Relaxed surfaces of Mo5N3 (P63/mmc)

Miller indices refer to the conventional cell with roughly a = 2.9 Å, c = 25.7 Å. A slab's termination, or an adsorbate's site, needn't be the most stable one. Unless it was free, the lattice is the bulk crystal's, which may come from another functional.

A (10-10) slab (50 Mo and 30 N atoms), relaxed in r2SCAN:
80
Lattice="2.8732 0 0 0 25.6848 0 0 0 26.192" pbc="T T F"
Mo 0 14.237 7.486
N 0 17.898 7.487
N 0 20.629 7.487
Mo 0 24.29 7.486
N 1.437 12.868 8.006
N 1.437 25.659 8.006
Mo 1.437 16.499 8.131
Mo 1.437 22.028 8.131
Mo 1.437 19.264 8.156
Mo 1.437 3.562 8.298
Mo 1.437 6.421 8.261
Mo 1.437 9.28 8.298
Mo 0 1.287 8.848
Mo 0 11.555 8.848
N 0 5.024 8.926
N 0 7.818 8.926
Mo 1.437 14.194 9.774
N 1.437 17.902 9.85
N 1.437 20.626 9.85
Mo 1.437 24.334 9.774
Mo 0 3.624 10.608
Mo 0 6.421 10.6
Mo 0 9.219 10.608
N 0 12.869 10.601
Mo 0 16.456 10.596
Mo 0 22.071 10.596
N 0 25.658 10.601
Mo 0 19.264 10.655
Mo 1.437 1.346 11.369
N 1.437 5.026 11.443
N 1.437 7.817 11.443
Mo 1.437 11.496 11.369
Mo 0 14.224 12.321
N 0 17.87 12.284
N 0 20.657 12.284
Mo 0 24.304 12.321
N 1.437 0 13.096
Mo 1.437 3.598 13.098
Mo 1.437 6.421 13.088
Mo 1.437 9.244 13.098
N 1.437 12.842 13.096
Mo 1.437 16.441 13.094
Mo 1.437 19.264 13.104
Mo 1.437 22.086 13.094
Mo 0 1.381 13.871
N 0 5.028 13.908
N 0 7.815 13.908
Mo 0 11.461 13.871
N 1.437 17.868 14.749
N 1.437 20.659 14.749
Mo 1.437 14.189 14.823
Mo 1.437 24.338 14.823
Mo 0 6.421 15.537
N 0 0.027 15.591
Mo 0 3.613 15.596
Mo 0 9.229 15.596
N 0 12.816 15.591
Mo 0 16.466 15.584
Mo 0 19.264 15.592
Mo 0 22.061 15.584
N 1.437 5.059 16.342
N 1.437 7.783 16.342
Mo 1.437 1.351 16.418
Mo 1.437 11.491 16.418
Mo 0 14.129 17.344
N 0 17.867 17.266
N 0 20.661 17.266
Mo 0 24.398 17.344
Mo 1.437 16.405 17.894
Mo 1.437 19.264 17.931
Mo 1.437 22.123 17.894
Mo 1.437 6.421 18.036
Mo 1.437 3.657 18.061
Mo 1.437 9.186 18.061
N 1.437 0.025 18.186
N 1.437 12.817 18.186
Mo 0 1.394 18.706
N 0 5.056 18.705
N 0 7.787 18.705
Mo 0 11.448 18.706

A (0001) slab (20 Mo and 12 N atoms), relaxed in r2SCAN with the first 20 atoms held:
32
Lattice="2.8732 0 0 0 4.9766 0 0 0 40.2648" pbc="T T F"
Mo 1.437 0.829 13.745
Mo 0 3.318 13.745
N 0 0 15.104
N 1.437 2.488 15.104
Mo 0 1.659 16.463
Mo 1.437 4.147 16.463
Mo 0 0 18.716
Mo 1.437 2.488 18.716
N 0 1.659 20.132
N 1.437 4.147 20.132
Mo 0 0 21.525
Mo 1.437 2.488 21.525
N 0 1.659 22.918
N 1.437 4.147 22.918
Mo 0 0 24.335
Mo 1.437 2.488 24.335
Mo 0 1.659 26.588
Mo 1.437 4.147 26.588
N 0 0 27.946
N 1.437 2.488 27.946
N 1.437 0.884 7.53
Mo 0 0.026 8.65
Mo 1.437 2.442 8.666
N 1.437 0.818 10.107
N 0 3.306 10.067
Mo 1.437 2.485 11.453
Mo 0 4.964 11.471
Mo 1.437 0.788 29.282
Mo 0 3.336 29.33
Mo 0 0.242 31.504
Mo 1.437 2.701 31.693
N 0 3.659 32.618

A (10-11) slab (50 Mo and 30 N atoms), relaxed in r2SCAN with the first 32 atoms held:
80
Lattice="2.8732 0 0 1.4366 25.805 0 0 0 27.9987" pbc="T T F"
N 2.873 25.085 11.7
Mo 1.437 2.875 12.048
Mo 2.873 13.495 12.243
Mo 1.437 5.671 12.319
Mo 1.437 8.468 12.59
N 2.873 17.148 12.597
Mo 2.873 0.553 12.656
N 1.437 12.063 12.938
N 2.873 19.92 12.866
N 2.873 4.205 13.01
Mo 2.873 23.573 13.22
N 2.873 6.978 13.279
Mo 1.437 15.658 13.286
Mo 2.873 10.63 13.632
Mo 1.437 18.454 13.557
Mo 1.437 21.25 13.828
N 1.437 24.845 14.176
Mo 2.873 2.635 14.525
Mo 1.437 13.255 14.72
Mo 2.873 5.432 14.795
Mo 1.437 0.313 15.133
Mo 2.873 8.228 15.066
N 1.437 16.908 15.074
N 1.437 19.68 15.343
N 2.873 11.823 15.415
N 1.437 3.965 15.487
Mo 1.437 23.333 15.696
N 1.437 6.738 15.755
Mo 2.873 15.418 15.763
Mo 2.873 18.214 16.034
Mo 1.437 10.39 16.109
Mo 2.873 21.01 16.305
Mo 2.873 13.913 7.454
N 2.873 17.594 7.83
N 1.437 12.467 7.868
N 2.873 20.327 8.095
Mo 1.437 16.132 8.328
Mo 2.873 23.985 8.464
Mo 1.437 18.895 8.625
Mo 2.873 11.101 8.794
Mo 1.437 21.66 8.872
N 1.437 25.313 9.106
Mo 2.873 3.055 9.742
Mo 1.437 13.683 9.71
Mo 2.873 5.905 10.003
Mo 1.437 0.725 10.087
Mo 2.873 8.779 10.066
N 1.437 17.386 10.179
N 2.873 12.261 10.42
N 1.437 20.107 10.444
N 1.437 4.429 10.526
N 1.437 7.261 10.716
Mo 1.437 23.828 10.733
Mo 2.873 15.871 10.786
Mo 2.873 18.673 11.106
Mo 1.437 10.839 11.182
Mo 2.873 21.479 11.33
N 2.873 24.601 16.677
Mo 1.437 2.404 17.022
Mo 1.437 5.212 17.26
Mo 2.873 12.88 17.284
Mo 1.437 8.017 17.506
Mo 2.873 0.057 17.632
N 2.873 16.656 17.573
N 2.873 19.439 17.841
N 2.873 3.778 17.918
N 1.437 11.488 17.998
Mo 1.437 15.14 18.048
N 2.873 6.537 18.185
Mo 2.873 23.164 18.278
Mo 1.437 17.981 18.367
Mo 2.873 10.056 18.534
Mo 1.437 20.834 18.603
N 1.437 24.371 19.264
Mo 2.873 2.202 19.477
Mo 2.873 4.966 19.746
Mo 2.873 7.694 19.894
Mo 2.873 25.692 19.906
N 1.437 3.553 20.265
N 1.437 6.303 20.505

A (10-12) slab (50 Mo and 30 N atoms), relaxed in r2SCAN:
80
Lattice="2.8732 0 0 0 26.1624 0 0 0 28.9527" pbc="T T F"
N 0 17.102 7.591
Mo 1.437 15.671 8.067
N 0 19.812 8.07
Mo 1.437 18.369 8.47
Mo 0 23.422 8.726
Mo 1.437 21.09 8.97
Mo 1.437 13.203 9.103
N 0 11.704 9.453
N 1.437 24.677 9.487
N 1.437 16.657 9.888
Mo 1.437 10.267 10.222
Mo 1.437 2.027 10.375
Mo 0 15.131 10.425
N 1.437 19.373 10.39
Mo 0 25.837 10.529
Mo 1.437 4.865 10.858
Mo 0 17.89 10.93
Mo 1.437 23.051 10.983
Mo 1.437 7.785 11.163
N 0 3.341 11.261
Mo 0 12.659 11.441
Mo 0 20.667 11.394
N 0 6.191 11.638
N 1.437 11.179 11.995
N 0 24.21 12.031
N 0 16.244 12.323
Mo 0 9.686 12.588
Mo 0 1.669 12.66
N 0 18.971 12.802
Mo 1.437 14.664 12.87
Mo 1.437 25.434 13.01
Mo 0 4.44 13.131
Mo 1.437 17.447 13.36
Mo 0 22.563 13.481
Mo 0 7.193 13.596
N 1.437 2.913 13.722
Mo 1.437 12.223 13.932
Mo 1.437 20.225 13.854
N 1.437 5.676 14.196
N 0 10.715 14.476
N 1.437 23.796 14.476
N 1.437 15.753 14.757
Mo 1.437 9.206 15.021
Mo 1.437 1.205 15.099
N 1.437 18.517 15.231
Mo 0 14.236 15.356
Mo 0 25.028 15.472
Mo 1.437 3.982 15.592
Mo 0 16.989 15.822
Mo 1.437 22.158 15.942
Mo 1.437 6.765 16.083
N 0 2.458 16.15
Mo 0 19.76 16.293
Mo 0 11.744 16.365
N 0 5.185 16.63
N 0 23.381 16.922
N 1.437 10.25 16.958
N 0 15.238 17.315
Mo 0 8.77 17.511
Mo 0 0.763 17.558
N 0 18.088 17.692
Mo 1.437 13.644 17.79
Mo 0 3.54 18.023
Mo 1.437 24.54 17.97
Mo 1.437 16.564 18.095
Mo 0 21.754 18.423
Mo 0 6.298 18.528
N 1.437 2.056 18.562
Mo 1.437 19.402 18.578
Mo 1.437 11.162 18.731
N 1.437 4.773 19.065
N 0 9.725 19.5
N 1.437 22.915 19.466
Mo 1.437 8.226 19.85
Mo 1.437 0.339 19.983
Mo 0 24.169 20.227
Mo 1.437 3.061 20.483
N 0 1.618 20.882
Mo 1.437 5.758 20.886
N 0 4.328 21.362

A (20-21) slab (90 Mo and 54 N atoms), relaxed in r2SCAN with the first 58 atoms held:
144
Lattice="2.8732 0 0 1.4366 51.4298 0 0 0 27.1121" pbc="T T F"
Mo 1.437 11.189 11.301
Mo 2.873 29.022 11.334
N 1.437 46.086 11.33
Mo 2.873 31.828 11.47
Mo 1.437 49.752 11.508
Mo 2.873 34.634 11.606
N 2.873 38.241 11.781
Mo 2.873 41.849 11.956
Mo 1.437 26.731 12.054
Mo 2.873 44.655 12.091
N 1.437 30.396 12.231
Mo 2.873 47.461 12.227
Mo 2.873 13.863 12.261
N 2.873 17.529 12.438
N 1.437 33.179 12.366
N 2.873 51.069 12.402
Mo 1.437 36.844 12.543
Mo 1.437 3.247 12.577
N 2.873 20.311 12.573
Mo 1.437 6.053 12.713
Mo 1.437 8.858 12.849
Mo 2.873 23.977 12.751
N 1.437 12.466 13.023
Mo 1.437 16.074 13.198
Mo 2.873 0.956 13.296
Mo 1.437 18.88 13.334
N 2.873 4.621 13.474
Mo 1.437 21.686 13.47
Mo 2.873 39.518 13.503
N 2.873 7.404 13.609
N 1.437 25.294 13.645
N 2.873 43.183 13.681
Mo 2.873 11.069 13.786
Mo 1.437 28.901 13.82
N 2.873 45.966 13.816
Mo 1.437 31.707 13.955
Mo 2.873 49.631 13.993
Mo 1.437 34.513 14.091
N 1.437 38.121 14.266
Mo 1.437 41.729 14.441
Mo 2.873 26.61 14.539
Mo 1.437 44.535 14.577
Mo 1.437 13.743 14.746
N 2.873 30.276 14.717
Mo 1.437 47.341 14.713
N 1.437 17.408 14.924
N 2.873 33.058 14.851
N 1.437 50.948 14.887
Mo 2.873 36.724 15.029
Mo 2.873 3.126 15.062
N 1.437 20.191 15.058
Mo 2.873 5.932 15.198
Mo 1.437 23.856 15.236
Mo 2.873 8.738 15.334
N 2.873 12.346 15.509
Mo 2.873 15.953 15.684
Mo 1.437 0.835 15.782
Mo 2.873 18.759 15.82
Mo 2.873 14.062 7.444
N 2.873 17.752 7.653
N 2.873 20.492 7.787
N 1.437 12.644 7.933
Mo 2.873 24.16 7.968
Mo 1.437 16.317 8.219
Mo 1.437 19.088 8.386
Mo 1.437 21.86 8.498
N 1.437 25.516 8.539
Mo 2.873 39.775 8.734
Mo 2.873 11.31 8.913
N 2.873 43.426 8.895
Mo 1.437 29.086 9.032
N 2.873 46.176 9.005
Mo 1.437 31.942 9.129
N 1.437 38.373 9.178
Mo 2.873 49.84 9.233
Mo 1.437 34.792 9.298
Mo 2.873 26.771 9.465
Mo 1.437 42.009 9.483
Mo 1.437 44.773 9.609
Mo 1.437 13.945 9.712
N 2.873 30.515 9.726
Mo 1.437 47.534 9.728
N 1.437 51.183 9.822
N 2.873 33.306 9.861
N 1.437 17.655 10.01
Mo 2.873 37.033 9.976
N 1.437 20.384 10.145
Mo 1.437 24.111 10.245
Mo 2.873 3.322 10.262
Mo 2.873 9.066 10.314
Mo 2.873 6.18 10.396
N 2.873 12.56 10.479
Mo 1.437 1.02 10.74
Mo 2.873 16.171 10.69
Mo 2.873 18.984 10.876
N 1.437 4.724 10.988
N 1.437 7.578 11.026
Mo 2.873 21.798 10.964
Mo 1.437 39.614 11.005
N 2.873 25.42 11.133
N 1.437 43.333 11.252
N 1.437 4.529 15.905
N 1.437 7.258 16.037
Mo 2.873 21.552 15.952
Mo 1.437 39.264 16.077
N 2.873 25.169 16.152
N 1.437 43.049 16.194
Mo 1.437 10.972 16.29
Mo 2.873 28.791 16.326
N 1.437 45.851 16.316
Mo 2.873 31.606 16.428
Mo 2.873 34.419 16.539
Mo 1.437 49.577 16.55
Mo 2.873 41.55 16.722
N 2.873 37.91 16.865
Mo 2.873 44.418 16.911
Mo 1.437 26.476 17.045
Mo 2.873 47.28 17.017
N 1.437 30.205 17.156
Mo 2.873 13.554 17.311
N 1.437 32.973 17.286
N 2.873 17.283 17.423
Mo 1.437 3.053 17.54
Mo 1.437 36.507 17.464
N 2.873 50.842 17.47
N 2.873 20.072 17.57
Mo 1.437 5.815 17.669
Mo 1.437 8.578 17.811
Mo 2.873 23.811 17.819
Mo 1.437 15.799 17.993
Mo 2.873 0.757 18.059
N 1.437 12.218 18.114
Mo 1.437 18.642 18.159
N 2.873 4.41 18.26
Mo 1.437 21.502 18.256
N 2.873 7.16 18.394
Mo 2.873 10.818 18.561
N 1.437 25.067 18.746
Mo 1.437 28.707 18.787
Mo 1.437 31.481 18.923
Mo 1.437 34.214 18.939
Mo 2.873 26.416 19.326
N 2.873 30.095 19.51
N 2.873 32.853 19.616

A (10-13) slab (50 Mo and 30 N atoms), relaxed in r2SCAN with the first 29 atoms held:
80
Lattice="2.8732 0 0 1.4366 26.7475 0 0 0 27.7028" pbc="T T F"
Mo 2.873 19.807 11.649
Mo 2.873 8.713 11.879
Mo 2.873 3.388 12.059
N 2.873 15.309 12.069
N 1.437 1.819 12.467
Mo 1.437 13.717 12.47
N 2.873 23.275 12.657
Mo 2.873 6.086 12.843
N 2.873 17.984 12.846
N 1.437 4.494 13.245
Mo 1.437 16.415 13.254
Mo 1.437 11.09 13.434
Mo 2.873 26.744 13.665
Mo 1.437 24.349 13.832
N 2.873 9.554 13.851
Mo 2.873 21.508 13.87
Mo 1.437 19.112 14.038
Mo 1.437 8.018 14.269
Mo 1.437 2.694 14.449
N 1.437 14.614 14.458
N 2.873 1.125 14.856
Mo 2.873 13.023 14.859
N 1.437 22.581 15.046
Mo 1.437 5.391 15.233
N 1.437 17.289 15.236
N 2.873 3.8 15.634
Mo 2.873 15.72 15.643
Mo 2.873 10.396 15.824
Mo 1.437 26.049 16.054
N 2.873 16.623 7.487
Mo 1.437 15.141 7.818
N 2.873 19.296 8.23
Mo 1.437 17.802 8.478
Mo 1.437 12.541 8.68
N 2.873 11.009 8.93
Mo 1.437 1.368 8.974
Mo 1.437 25.795 9.149
Mo 1.437 20.469 9.241
Mo 2.873 22.925 9.221
Mo 1.437 9.483 9.578
N 1.437 15.958 9.719
Mo 1.437 4.05 9.836
N 2.873 2.515 10.08
Mo 2.873 14.373 10.103
N 1.437 24.01 10.235
Mo 1.437 6.91 10.415
N 1.437 18.642 10.487
N 2.873 5.293 10.766
Mo 2.873 17.094 10.872
Mo 2.873 11.786 10.97
Mo 2.873 0.693 11.239
N 1.437 10.259 11.411
Mo 2.873 25.027 11.436
Mo 1.437 22.206 11.473
Mo 2.873 23.671 16.225
N 1.437 8.853 16.296
Mo 1.437 20.785 16.27
Mo 2.873 18.403 16.432
Mo 2.873 7.326 16.732
Mo 2.873 2.018 16.831
N 2.873 13.833 16.934
N 1.437 0.478 17.214
Mo 1.437 12.2 17.285
N 2.873 21.887 17.383
Mo 2.873 4.74 17.599
N 2.873 16.588 17.624
Mo 1.437 15.046 17.877
N 1.437 3.158 17.985
Mo 1.437 9.635 18.127
Mo 1.437 22.973 18.533
Mo 2.873 25.397 18.467
Mo 1.437 17.769 18.671
N 2.873 8.106 18.77
Mo 2.873 20.275 18.766
Mo 1.437 6.575 19.021
Mo 1.437 1.315 19.225
N 1.437 26.581 19.473
N 1.437 21.268 19.655
Mo 1.437 3.976 19.884
N 2.873 2.501 20.217

A (10-18) slab (60 Mo and 36 N atoms), relaxed in r2SCAN:
96
Lattice="2.8732 0 0 0 32.4956 0 0 0 25.3715" pbc="T T F"
Mo 1.437 0.672 7.494
N 1.437 8.849 7.452
Mo 0 10.337 7.565
N 1.437 14.834 7.603
N 0 5.148 7.666
Mo 0 13.178 7.684
N 1.437 31.149 7.652
Mo 1.437 6.629 7.831
Mo 0 26.624 7.823
Mo 1.437 22.826 7.894
Mo 0 2.947 7.997
Mo 0 16.372 7.958
N 0 24.479 8.005
Mo 0 19.079 8.064
Mo 1.437 29.215 8.232
N 1.437 20.768 8.298
Mo 0 31.496 9.205
N 0 7.251 9.291
N 1.437 3.548 9.534
Mo 1.437 8.852 9.481
Mo 1.437 24.972 9.516
Mo 1.437 11.585 9.573
Mo 0 5.143 9.716
N 0 13.207 9.666
N 0 29.471 9.742
Mo 1.437 14.797 9.791
Mo 0 21.28 9.752
Mo 1.437 1.405 9.87
Mo 1.437 17.538 9.96
N 1.437 22.871 9.984
Mo 0 27.377 10.144
N 0 19.144 10.167
N 1.437 5.707 11.25
Mo 1.437 30.058 11.312
N 0 2.03 11.489
Mo 0 7.315 11.461
Mo 0 23.502 11.497
Mo 0 10.131 11.554
Mo 1.437 3.595 11.702
N 1.437 11.706 11.685
Mo 1.437 19.739 11.725
N 1.437 27.975 11.707
Mo 0 13.299 11.877
Mo 0 16 11.931
N 0 21.345 11.917
Mo 0 32.362 11.919
N 1.437 17.636 12.164
Mo 1.437 25.886 12.152
N 0 4.19 13.208
Mo 0 28.435 13.219
Mo 1.437 5.826 13.44
N 1.437 0.481 13.454
Mo 1.437 8.527 13.495
Mo 1.437 21.959 13.452
Mo 0 2.087 13.647
N 0 10.12 13.686
Mo 0 18.231 13.669
N 0 26.346 13.664
Mo 1.437 11.694 13.817
Mo 1.437 14.511 13.91
N 1.437 19.796 13.883
Mo 1.437 30.819 13.874
N 0 16.119 14.121
Mo 0 24.264 14.06
N 1.437 2.681 15.205
Mo 1.437 26.944 15.227
Mo 0 4.287 15.412
N 0 31.45 15.388
Mo 0 20.421 15.502
Mo 1.437 0.546 15.619
Mo 0 7.029 15.581
N 1.437 24.85 15.63
N 1.437 8.619 15.705
Mo 1.437 16.683 15.656
Mo 0 10.24 15.798
N 0 18.278 15.837
Mo 0 12.973 15.89
Mo 0 29.349 15.856
N 1.437 14.575 16.081
Mo 1.437 22.826 16.166
N 0 1.058 17.074
Mo 0 25.106 17.14
Mo 1.437 2.746 17.308
Mo 1.437 5.454 17.413
Mo 1.437 18.879 17.375
N 1.437 29.843 17.367
Mo 0 15.197 17.541
Mo 1.437 27.697 17.549
Mo 0 31.496 17.478
Mo 1.437 8.647 17.687
N 1.437 16.678 17.705
N 0 23.173 17.72
N 0 6.992 17.769
Mo 1.437 11.489 17.807
N 0 12.977 17.92
Mo 0 21.153 17.877

A (10-14) slab (50 Mo and 30 N atoms), relaxed in r2SCAN:
80
Lattice="2.8732 0 0 0 27.5458 0 0 0 26.414" pbc="T T F"
N 0 15.96 7.546
Mo 1.437 0.56 7.618
Mo 0 25.851 7.685
Mo 1.437 14.472 7.755
N 0 10.268 8.438
Mo 1.437 11.816 8.356
N 0 18.574 8.487
N 0 24.012 8.499
Mo 1.437 17.078 8.621
Mo 1.437 3.216 8.659
N 0 1.657 8.801
Mo 1.437 8.698 8.947
Mo 1.437 6.074 9.45
N 0 4.428 9.63
Mo 1.437 19.719 9.558
Mo 0 22.244 9.575
N 1.437 15.096 9.716
Mo 1.437 24.822 9.828
Mo 0 27.304 9.835
Mo 0 13.489 9.974
Mo 0 10.85 10.551
N 1.437 17.704 10.666
Mo 0 2.399 10.827
N 1.437 9.287 10.847
Mo 0 16.134 10.947
N 1.437 23.044 10.907
N 1.437 0.807 11.131
Mo 0 7.706 11.174
Mo 0 5.046 11.735
Mo 0 18.79 11.889
Mo 1.437 21.167 11.896
N 0 14.241 12.029
N 1.437 3.443 12.073
Mo 0 24.032 12.206
Mo 1.437 26.42 12.188
Mo 1.437 12.578 12.299
Mo 1.437 9.971 12.936
N 0 16.847 12.976
Mo 1.437 1.517 13.164
N 0 8.378 13.207
Mo 1.437 15.239 13.25
N 0 22.151 13.207
N 0 27.456 13.438
Mo 1.437 6.786 13.478
Mo 1.437 4.179 14.115
Mo 1.437 17.883 14.226
Mo 0 20.27 14.208
N 1.437 13.313 14.341
N 0 2.516 14.385
Mo 1.437 23.136 14.518
Mo 0 25.512 14.525
Mo 0 11.71 14.679
Mo 0 9.051 15.24
N 1.437 15.949 15.283
Mo 0 0.623 15.467
N 1.437 21.258 15.508
N 1.437 7.469 15.567
Mo 0 14.358 15.587
N 1.437 26.599 15.748
Mo 0 5.907 15.863
Mo 0 3.268 16.44
Mo 0 16.999 16.579
Mo 1.437 19.481 16.586
N 1.437 1.66 16.698
N 0 12.328 16.784
Mo 0 22.058 16.839
Mo 1.437 24.584 16.856
Mo 1.437 10.683 16.964
Mo 1.437 8.059 17.467
N 0 15.099 17.613
Mo 1.437 13.541 17.755
Mo 1.437 27.224 17.793
N 0 20.29 17.915
N 0 25.728 17.927
N 0 6.489 17.976
Mo 1.437 4.941 18.058
Mo 1.437 2.285 18.659
Mo 0 18.451 18.729
Mo 1.437 16.197 18.796
N 0 0.796 18.868

A (10-11) slab (100 Mo and 60 N atoms), relaxed in r2SCAN:
160
Lattice="5.7464 0 0 1.4366 25.805 0 0 0 26.9634" pbc="T T F"
N 5.742 0.097 7.405
Mo 2.871 3.537 7.805
Mo 5.741 3.578 7.799
Mo 1.437 14.223 8.038
Mo 4.31 14.225 8.035
Mo 2.872 6.355 8.079
Mo 5.745 6.356 8.082
Mo 1.436 1.182 8.21
Mo 4.311 1.186 8.212
Mo 2.871 9.21 8.379
Mo 5.745 9.213 8.385
N 2.874 12.811 8.43
N 5.747 12.811 8.431
N 1.438 17.869 8.363
N 4.311 17.882 8.361
N 1.442 4.912 8.615
N 4.301 4.912 8.619
N 1.438 20.593 8.599
N 4.311 20.624 8.624
Mo 1.438 24.404 8.742
N 1.437 7.699 8.861
N 4.308 7.7 8.862
Mo 2.875 16.424 8.879
Mo 5.748 16.424 8.879
Mo 4.309 24.264 9.009
Mo 1.438 11.421 9.141
Mo 4.311 11.42 9.14
Mo 2.871 19.176 9.152
Mo 5.751 19.177 9.152
Mo 2.879 21.924 9.369
Mo 5.746 21.925 9.372
N 2.855 25.584 9.755
N 5.761 25.578 9.763
Mo 1.434 3.356 10.127
Mo 4.309 3.357 10.129
Mo 2.874 13.969 10.31
Mo 5.746 13.969 10.309
Mo 1.436 6.142 10.407
Mo 4.308 6.143 10.407
Mo 2.874 1.026 10.701
Mo 5.748 1.056 10.713
Mo 1.436 8.927 10.677
Mo 4.308 8.927 10.677
N 2.877 17.665 10.714
N 5.745 17.665 10.714
N 1.436 12.574 11.012
N 4.311 12.573 11.011
N 2.874 20.389 10.956
N 5.748 20.391 10.957
N 2.872 4.668 11.111
N 5.745 4.668 11.104
Mo 1.438 16.156 11.324
Mo 4.311 16.151 11.326
Mo 5.75 24.048 11.27
Mo 2.877 24.051 11.265
N 2.872 7.453 11.375
N 5.745 7.45 11.375
Mo 2.873 11.128 11.638
Mo 5.747 11.126 11.637
Mo 1.439 18.948 11.636
Mo 4.311 18.948 11.64
Mo 1.439 21.751 11.846
Mo 4.31 21.746 11.851
N 1.445 25.334 12.204
N 4.302 25.31 12.248
Mo 2.87 3.093 12.621
Mo 5.747 3.089 12.619
Mo 1.437 13.755 12.843
Mo 4.31 13.754 12.844
Mo 2.872 5.9 12.884
Mo 5.745 5.899 12.882
N 1.437 17.396 13.134
N 4.312 17.399 13.134
Mo 1.439 0.794 13.186
Mo 4.309 0.798 13.179
Mo 2.872 8.708 13.156
Mo 5.746 8.708 13.156
N 1.438 20.166 13.394
N 4.31 20.17 13.397
N 2.873 12.303 13.482
N 5.747 12.302 13.481
N 1.435 4.439 13.57
N 4.309 4.436 13.567
N 1.436 7.209 13.83
N 4.308 7.206 13.83
Mo 2.874 15.897 13.807
Mo 5.748 15.897 13.808
Mo 1.434 23.811 13.777
Mo 4.311 23.807 13.785
Mo 1.437 10.851 14.12
Mo 4.31 10.852 14.12
Mo 2.875 18.706 14.081
Mo 5.747 18.706 14.08
Mo 2.873 21.516 14.345
Mo 5.749 21.513 14.342
N 5.754 25.1 14.715
N 2.865 25.076 14.759
Mo 1.435 2.855 15.118
Mo 4.309 2.86 15.112
Mo 1.434 5.657 15.327
Mo 4.309 5.657 15.324
Mo 2.873 13.479 15.326
Mo 5.747 13.478 15.326
Mo 1.435 8.449 15.64
Mo 4.308 8.454 15.637
N 2.874 17.155 15.589
N 5.748 17.153 15.588
Mo 2.869 0.557 15.694
Mo 5.743 0.554 15.698
N 2.875 19.937 15.859
N 5.748 19.938 15.852
N 2.872 4.214 16.006
N 5.745 4.216 16.008
N 1.437 12.032 15.952
N 4.309 12.033 15.953
N 2.874 6.94 16.25
N 5.743 6.941 16.249
Mo 1.437 15.679 16.287
Mo 4.312 15.678 16.287
Mo 2.872 23.549 16.251
Mo 5.746 23.579 16.263
Mo 1.437 18.464 16.557
Mo 4.312 18.463 16.557
Mo 2.874 10.636 16.654
Mo 5.745 10.636 16.654
Mo 1.439 21.249 16.837
Mo 4.311 21.248 16.834
N 1.455 24.826 17.208
N 4.295 24.832 17.2
Mo 2.874 2.68 17.591
Mo 5.741 2.681 17.594
Mo 2.869 5.429 17.812
Mo 5.748 5.43 17.812
Mo 1.435 13.185 17.823
Mo 4.309 13.186 17.823
Mo 4.311 0.341 17.954
Mo 2.872 8.181 18.084
Mo 5.745 8.182 18.084
N 1.437 16.906 18.103
N 4.312 16.905 18.101
Mo 1.435 0.201 18.221
N 4.309 3.981 18.34
N 1.432 19.693 18.349
N 4.319 19.693 18.345
N 1.435 4.012 18.364
N 2.873 11.794 18.533
N 5.745 11.794 18.533
N 1.436 6.736 18.6
N 4.309 6.723 18.602
Mo 2.874 15.392 18.579
Mo 5.749 15.396 18.584
Mo 1.437 23.424 18.754
Mo 4.308 23.419 18.751
Mo 1.436 10.383 18.926
Mo 4.309 10.381 18.928
Mo 2.875 18.249 18.881
Mo 5.747 18.25 18.885
Mo 2.879 21.027 19.165
Mo 5.748 21.069 19.159
N 2.877 24.508 19.559
